Relaxed structures: Fm-3m La(110) on Pm-3m LaAlO3(110)

1 cell of La(110) on 1 of LaAlO3(110), with [1-10] along [001]; the film is strained by +1.6% and +1.6% in the plane and −2.0% along its normal. The learned potential PET-MAD placed the film on the substrate, for up to three pairs of terminations. DFT then relaxed up to 6 Å on each side of the interface, with the rest of the substrate held and the rest of the film rigid, and the same atoms of each slab alone.

The interface (Al7La14O21), relaxed in r2SCAN+rVV10:
42
Lattice="3.7748 0 0 0 5.3384 0 0 0 43.2" pbc="T T F"
O 1.888 4.324 6.943
O 0.001 2.528 7.843
La 0.001 5.275 7.907
Al 1.889 2.824 8.017
O 1.889 1.278 9.151
O 1.887 3.895 9.469
O 0 0.019 10.627
Al 1.888 0.003 10.626
La 3.773 2.647 10.652
O 1.888 1.38 11.921
O 1.89 4.064 12.035
La 0 0 13.303
O 0 2.669 13.303
Al 1.887 2.669 13.303
O 1.887 1.335 14.637
O 1.887 4.004 14.637
O 0 0 15.972
Al 1.887 0 15.972
La 0 2.669 15.972
O 1.887 1.335 17.307
O 1.887 4.004 17.307
La 0 0 18.641
O 0 2.669 18.641
Al 1.887 2.669 18.641
O 1.888 1.363 20.009
O 1.888 4.028 19.951
O 0.001 0.016 21.301
La 0 2.663 21.299
Al 1.888 5.333 21.32
O 1.888 3.948 22.583
O 1.888 1.279 22.73
Al 1.889 2.712 23.933
La 0.001 0.007 24.037
O 0.001 2.634 23.961
O 1.887 4.041 25.276
La 0.009 2.741 26.504
La 1.877 0.13 27.546
La 2.686 3.094 29.89
La 0.89 0.432 31.487
La 2.778 3.104 33.358
La 0.871 0.417 35.149
La 2.766 3.075 36.732

The strained slab of Fm-3m La(110) alone (La7), relaxed in r2SCAN+rVV10:
7
Lattice="3.7748 0 0 0 5.3384 0 0 0 24" pbc="T T F"
La 0.735 3.178 6.745
La 2.623 0.508 8.198
La 2.624 3.173 10.15
La 0.741 0.508 11.84
La 2.63 3.18 13.711
La 0.723 0.492 15.502
La 2.618 3.151 17.085
